Relaxed point defects in TaZn2N3 (Cmc21)

Each is one defect in a periodic cell, named by the atoms that it adds and removes. Nearby atoms may have rearranged, and its site needn't be the most stable one. Unless it was free, the lattice is the bulk crystal's, which may come from another functional.

Ta in place of one N atom (N35Ta13Zn24, charge -1, atomic moments summing to 0.7 μB), loosely relaxed in r2SCAN:
72
Lattice="-9.7974 0 0 -4.8987 -8.5997 0 0 0 10.7528" pbc="T T T"
Zn -8 -3.78 0.025
Zn -3.231 -0.929 0.041
Ta -4.827 -3.898 0.072
Ta -9.781 -0.997 0.119
Zn -6.59 -0.883 0.087
Ta -12.053 -5.793 1.214
N -9.944 -6.506 1.876
N -6.386 -6.73 2
N -11.455 -3.927 2.002
N -8.234 -3.879 2.036
N -5.031 -3.667 2.034
N -3.35 -0.968 2.05
N -9.837 -0.997 2.125
N -6.47 -1.001 2.095
Ta -4.66 -7.525 2.34
Zn -7.919 -7.755 2.745
Zn -6.613 -4.851 2.719
Ta -9.786 -4.739 2.74
Zn -8.115 -1.979 2.708
Zn -1.73 -1.99 2.698
Ta -4.906 -1.847 2.75
Zn -11.649 -7.779 2.888
Zn -3.619 -4.793 3.042
N -4.767 -7.695 4.51
N -8.178 -7.629 4.714
N -9.777 -4.858 4.724
N -6.429 -4.749 4.741
N -4.898 -1.955 4.742
N -8.156 -1.929 4.729
N -1.602 -1.923 4.705
N -11.293 -7.664 4.858
N -3.342 -4.697 4.961
Ta -9.772 -0.971 5.14
Zn -6.465 -6.691 5.253
Zn -12.993 -6.68 5.394
Ta -9.734 -6.73 5.393
Zn -8.075 -3.796 5.412
Zn -3.188 -0.939 5.43
Ta -4.937 -3.797 5.476
Zn -11.45 -3.749 5.472
Zn -6.586 -0.951 5.508
N -9.793 -0.93 7.117
N -6.506 -6.666 7.29
N -13.1 -6.666 7.44
N -9.761 -6.619 7.378
N -8.181 -3.795 7.433
N -11.338 -3.808 7.495
N -4.892 -3.736 7.462
N -6.466 -0.964 7.532
N -3.341 -0.975 7.454
Ta -4.941 -7.655 7.793
Ta -9.739 -4.729 8.007
Zn -8.06 -7.676 8.071
Zn -11.495 -7.63 8.1
Zn -6.567 -4.822 8.101
Zn -8.159 -1.897 8.119
Ta -4.888 -1.876 8.135
Zn -1.637 -1.866 8.073
Zn -3.156 -4.833 8.168
N -5.19 -7.939 9.651
N -9.684 -4.794 9.979
N -8.216 -7.659 10.095
N -6.367 -4.797 10.122
N -4.896 -2.029 10.115
N -1.601 -1.784 10.099
N -11.422 -7.512 10.165
N -8.214 -1.875 10.158
N -3.157 -4.732 10.259
Zn -13.456 -7.277 10.623
Zn -11.302 -3.603 10.599
Ta -9.747 -6.668 10.652
Zn -6.527 -6.731 10.709

Ta in place of one N atom (N35Ta13Zn24, charge -3, atomic moments summing to 0.7 μB), loosely relaxed in r2SCAN:
72
Lattice="-9.7974 0 0 -4.8987 -8.5997 0 0 0 10.7528" pbc="T T T"
Ta -9.833 -6.678 0.035
Ta -4.917 -3.823 0.009
Zn -11.474 -3.736 0.031
Zn -8.126 -3.738 0.035
Zn -6.627 -0.939 0.083
Zn -3.2 -0.938 0.062
N -6.633 -6.704 1.827
N -9.81 -1.109 1.854
N -9.85 -6.617 2.009
N -11.349 -3.813 2.048
N -4.924 -3.767 1.993
N -8.22 -3.854 2.056
N -6.491 -0.971 2.093
N -3.36 -1 2.075
Ta -5.013 -7.683 2.22
N -13.206 -6.633 2.493
Zn -8.116 -7.687 2.7
Zn -6.616 -4.893 2.653
Ta -9.793 -4.741 2.669
Zn -3.157 -4.701 2.721
Zn -8.179 -1.924 2.718
Ta -4.924 -1.901 2.696
Zn -1.646 -1.89 2.723
Zn -11.55 -7.669 2.773
Ta -4.747 -6.431 4.444
N -9.769 -4.802 4.634
N -8.329 -7.693 4.7
N -6.396 -4.934 4.717
N -4.902 -2.018 4.661
N -8.207 -1.9 4.738
N -1.573 -1.845 4.726
N -11.159 -7.717 4.766
N -3.272 -4.742 4.809
Ta -9.775 -0.808 5.182
Ta -9.749 -6.656 5.399
Zn -8.061 -3.805 5.369
Zn -11.435 -3.726 5.41
Zn -6.566 -1.005 5.408
Zn -3.22 -0.979 5.389
Ta -4.881 -3.876 5.46
Zn -6.831 -6.974 5.669
Zn -12.618 -7.035 5.826
N -9.786 -0.858 7.198
N -9.793 -6.576 7.398
N -11.319 -3.771 7.444
N -8.231 -3.781 7.404
N -4.882 -3.726 7.448
N -3.336 -0.951 7.434
Ta -4.891 -7.447 7.507
N -6.442 -0.965 7.454
N -6.666 -6.585 7.607
N -12.909 -6.608 7.732
Zn -8.189 -1.844 8.016
Zn -1.592 -1.822 8.022
Ta -9.77 -4.707 8.062
Zn -6.621 -4.717 8.142
Ta -4.878 -1.861 8.094
Zn -11.37 -7.706 8.235
Zn -8.174 -7.684 8.175
Zn -3.138 -4.713 8.16
N -4.971 -7.747 9.654
N -9.795 -4.819 10.05
N -4.901 -1.954 10.078
N -8.221 -1.868 10.057
N -1.595 -1.876 10.068
N -8.323 -7.652 10.168
N -3.335 -4.751 10.214
N -6.477 -4.723 10.159
N -11.395 -7.628 10.256
Zn -13.2 -6.757 10.432
Zn -6.53 -6.732 10.548
Ta -9.808 -0.908 10.62

Ta in place of one Zn atom (N36Ta13Zn23, charge +3), loosely relaxed in r2SCAN:
72
Lattice="-9.7974 0 0 -4.8987 -8.5997 0 0 0 10.7528" pbc="T T T"
Zn -11.395 -3.775 0.048
Zn -8.101 -3.789 0.049
Zn -6.644 -6.61 0.088
Zn -6.597 -1.008 0.059
Zn -3.223 -0.929 0.054
N -13.1 -6.698 1.892
N -9.765 -6.612 1.939
N -4.911 -3.758 1.928
N -11.355 -3.849 2.046
N -9.827 -0.874 1.965
N -6.448 -6.731 2.083
N -8.215 -3.832 2.062
N -6.479 -0.956 2.055
N -3.348 -0.971 2.066
Zn -11.395 -7.687 2.739
Ta -4.897 -7.639 2.673
Ta -9.773 -4.749 2.676
Zn -3.204 -4.731 2.742
Zn -1.728 -1.952 2.743
Zn -8.109 -1.944 2.745
Ta -4.909 -1.889 2.667
Zn -8.112 -7.695 2.76
Zn -6.584 -4.798 2.751
N -4.894 -7.712 4.63
N -4.902 -1.987 4.642
N -11.376 -7.621 4.737
N -9.788 -4.852 4.651
N -3.342 -4.766 4.732
N -8.242 -1.893 4.75
N -1.578 -1.905 4.746
N -8.239 -7.619 4.761
N -6.462 -4.758 4.757
Ta -9.814 -0.988 5.344
Zn -13.018 -6.66 5.38
Ta -9.806 -6.706 5.362
Zn -6.596 -6.65 5.396
Zn -11.473 -3.797 5.397
Zn -8.114 -3.793 5.404
Ta -4.908 -3.84 5.362
Zn -6.592 -0.934 5.394
Zn -3.222 -0.932 5.405
N -9.811 -0.889 7.334
N -6.469 -6.7 7.435
N -9.811 -6.618 7.36
N -11.345 -3.831 7.439
N -8.22 -3.838 7.436
N -4.895 -3.748 7.364
N -6.48 -0.975 7.435
N -3.346 -0.962 7.439
N -13.149 -6.697 7.469
Zn -11.464 -7.677 7.965
Ta -4.921 -7.637 7.996
Zn -3.204 -4.764 7.958
Ta -9.775 -4.749 8.041
Ta -4.903 -1.875 8.04
Zn -8.117 -7.671 8.068
Zn -6.579 -4.793 8.077
Zn -8.122 -1.945 8.073
Zn -1.7 -1.931 8.067
N -9.763 -4.863 10.045
N -4.917 -1.967 10.046
N -4.834 -7.693 10.052
N -11.412 -7.601 10.136
N -8.204 -7.625 10.118
N -3.292 -4.836 10.132
N -6.439 -4.748 10.138
N -8.261 -1.893 10.125
N -1.597 -1.901 10.111
Ta -13.03 -6.689 10.699
Ta -9.74 -6.699 10.736
Ta -4.906 -3.813 10.724
Ta -9.833 -1.021 10.746

Ta in place of one Zn atom (N36Ta13Zn23, charge +2, atomic moments summing to 0.7 μB), loosely relaxed in r2SCAN:
72
Lattice="-9.7974 0 0 -4.8987 -8.5997 0 0 0 10.7528" pbc="T T T"
Ta -13.072 -6.771 0.017
Zn -6.623 -6.619 0.045
Zn -8.121 -3.77 0.046
Zn -11.421 -3.749 0.045
Ta -9.801 -0.941 0.022
Zn -6.604 -1.005 0.074
Zn -3.215 -0.923 0.052
N -9.75 -6.619 1.941
N -4.907 -3.761 1.936
N -6.418 -6.745 2.049
N -13.048 -6.625 1.986
N -11.345 -3.85 2.048
N -9.85 -0.947 2.013
N -8.209 -3.847 2.062
N -6.477 -0.961 2.075
N -3.351 -0.977 2.066
Ta -4.85 -7.659 2.616
Zn -11.392 -7.679 2.743
Zn -8.08 -7.7 2.739
Ta -9.772 -4.754 2.675
Zn -6.572 -4.818 2.729
Zn -8.119 -1.955 2.74
Zn -1.715 -1.958 2.737
Ta -4.906 -1.895 2.673
Zn -3.188 -4.723 2.769
N -4.875 -7.72 4.603
N -11.361 -7.624 4.743
N -8.231 -7.62 4.745
N -9.789 -4.854 4.656
N -6.456 -4.76 4.742
N -4.899 -1.988 4.651
N -8.227 -1.908 4.749
N -1.589 -1.914 4.748
N -3.336 -4.752 4.761
Ta -9.811 -0.995 5.314
Zn -13.018 -6.663 5.367
Ta -9.795 -6.708 5.363
Zn -6.575 -6.66 5.364
Zn -11.472 -3.793 5.423
Zn -8.107 -3.8 5.407
Ta -4.909 -3.84 5.373
Zn -6.592 -0.936 5.398
Zn -3.218 -0.931 5.407
N -9.814 -0.909 7.297
N -13.135 -6.689 7.428
N -6.489 -6.685 7.399
N -9.813 -6.615 7.361
N -8.231 -3.831 7.44
N -4.897 -3.747 7.375
N -6.479 -0.974 7.44
N -3.346 -0.961 7.442
N -11.359 -3.831 7.464
Ta -4.926 -7.629 7.925
Zn -11.473 -7.671 7.98
Zn -3.212 -4.785 8.007
Ta -9.783 -4.747 8.049
Ta -4.903 -1.875 8.05
Zn -8.115 -7.666 8.067
Zn -6.588 -4.793 8.079
Zn -8.137 -1.93 8.079
Zn -1.687 -1.918 8.086
N -4.899 -7.653 9.919
N -9.78 -4.858 10.049
N -11.424 -7.615 10.145
N -8.225 -7.614 10.112
N -6.468 -4.736 10.133
N -4.919 -1.967 10.05
N -8.267 -1.873 10.127
N -1.575 -1.857 10.128
N -3.331 -4.87 10.172
Ta -9.761 -6.697 10.737
Ta -4.92 -3.821 10.727

Zn in place of one Ta atom (N72Ta23Zn49, charge -3), relaxed in r2SCAN:
144
Lattice="9.7974 5.7331 5.3764 -9.7974 5.7331 5.3764 0 -11.4663 5.3764" pbc="T T T"
N -0.001 -0.978 1.934
N -1.643 1.899 2.064
N 1.642 1.9 2.064
Ta -0.001 -4.778 2.678
Zn -1.622 -1.896 2.693
Zn 1.621 -1.896 2.693
Zn -3.137 0.906 2.72
Zn 3.136 0.906 2.72
Zn 0 1.024 2.667
N -4.893 3.745 4.647
N 4.892 3.746 4.647
N -0.001 -4.868 4.662
N -1.595 -1.907 4.735
N 1.593 -1.907 4.735
N -0.001 0.84 4.803
N -3.361 0.954 4.765
N 3.36 0.955 4.765
N -1.569 3.843 4.773
N 1.568 3.843 4.772
Ta -0.001 -0.989 5.35
Zn -1.638 1.894 5.329
Zn 1.636 1.895 5.329
Ta -0.001 -6.731 5.368
Zn -1.686 -3.787 5.393
Zn 1.684 -3.787 5.393
Zn -3.204 -0.938 5.394
Zn 3.202 -0.938 5.393
Ta -4.906 1.885 5.358
Ta 4.905 1.885 5.358
Zn -6.593 4.808 5.419
Zn -3.214 4.8 5.407
Ta -0.001 4.756 5.357
Zn 3.212 4.8 5.408
Zn 6.591 4.808 5.419
N -0.001 -6.608 7.346
N -4.901 -3.759 7.336
N 4.901 -3.759 7.336
N -4.898 1.965 7.345
N 4.897 1.966 7.345
N -0.001 4.852 7.348
N -4.86 7.71 7.331
N 4.859 7.71 7.331
N -3.349 -6.696 7.437
N 3.348 -6.696 7.437
N -1.571 -3.85 7.431
N 1.57 -3.851 7.431
N -6.465 -0.982 7.434
N -3.336 -0.984 7.437
N 3.335 -0.984 7.437
N 6.463 -0.982 7.434
N -0.001 -0.924 7.362
N -8.231 1.864 7.449
N -1.582 1.902 7.431
N 1.581 1.902 7.431
N 8.23 1.864 7.448
N -6.447 4.727 7.438
N 6.446 4.727 7.437
N -3.332 4.764 7.439
N 3.331 4.764 7.439
N -1.562 7.628 7.438
N 1.561 7.628 7.438
Ta -4.898 -7.635 8.039
Ta 4.898 -7.635 8.039
Ta -0.001 -4.766 8.043
Ta -4.9 -1.901 8.043
Ta 4.898 -1.901 8.043
Ta -0.001 0.972 7.976
Ta -4.894 3.829 8.049
Ta 4.892 3.829 8.049
Zn -1.686 -7.763 8.096
Zn 1.688 -7.764 8.097
Zn -6.592 -4.813 8.106
Zn -3.211 -4.816 8.099
Zn 3.21 -4.817 8.099
Zn 6.592 -4.813 8.106
Zn -8.115 -1.955 8.1
Zn 8.113 -1.955 8.1
Zn -1.678 -1.95 8.082
Zn 1.677 -1.95 8.082
Zn -6.586 0.921 8.102
Zn -3.207 0.921 8.079
Zn 3.206 0.921 8.078
Zn 6.585 0.921 8.101
Zn -1.687 3.786 8.08
Zn 1.686 3.786 8.081
Zn -3.217 6.663 8.099
Ta -0.001 6.708 8.05
Zn 3.216 6.663 8.099
N -0.001 -4.842 10.031
N -4.899 -1.984 10.024
N 4.898 -1.984 10.024
N -0.001 0.88 9.976
N -4.887 3.738 10.036
N 4.885 3.738 10.036
N 0 6.616 10.032
N -6.454 -4.768 10.112
N -3.327 -4.76 10.124
N 3.325 -4.76 10.124
N 6.453 -4.768 10.112
N -8.233 -1.897 10.107
N -1.569 -1.9 10.121
N 1.567 -1.9 10.12
N 8.23 -1.896 10.107
N -6.459 0.957 10.128
N -3.329 0.961 10.119
N 3.328 0.961 10.119
N 6.457 0.958 10.127
N -1.566 3.832 10.119
N 1.564 3.831 10.12
N -3.321 6.696 10.13
N 3.319 6.696 10.13
N -1.576 9.567 10.129
N 1.575 9.567 10.129
Ta -4.903 -3.848 10.733
Ta 4.901 -3.848 10.732
Ta -0.001 -0.97 10.712
Ta -4.895 1.878 10.731
Ta 4.894 1.879 10.731
Ta -0.001 4.753 10.727
Zn -1.685 -3.796 10.789
Zn 1.682 -3.796 10.789
Zn -6.604 -0.944 10.798
Zn -3.217 -0.937 10.79
Zn 3.214 -0.936 10.79
Zn 6.6 -0.943 10.798
Zn -1.673 1.925 10.767
Zn 1.671 1.924 10.767
Zn -3.211 4.801 10.784
Zn 3.209 4.801 10.784
Zn -1.686 7.687 10.806
Zn 1.684 7.687 10.806
Ta -0.001 10.499 10.78
Zn -8.141 -3.815 10.885
Zn 8.138 -3.812 10.886
N -0.001 -0.887 12.692
N -0.001 4.828 12.705
N -3.326 -0.977 12.813
N 3.325 -0.977 12.813
N -1.568 1.886 12.795
N 1.567 1.886 12.795
Ta 0 0.968 13.425
Zn -1.677 -1.936 13.495
Zn 1.677 -1.936 13.495
N 0 0.895 15.384
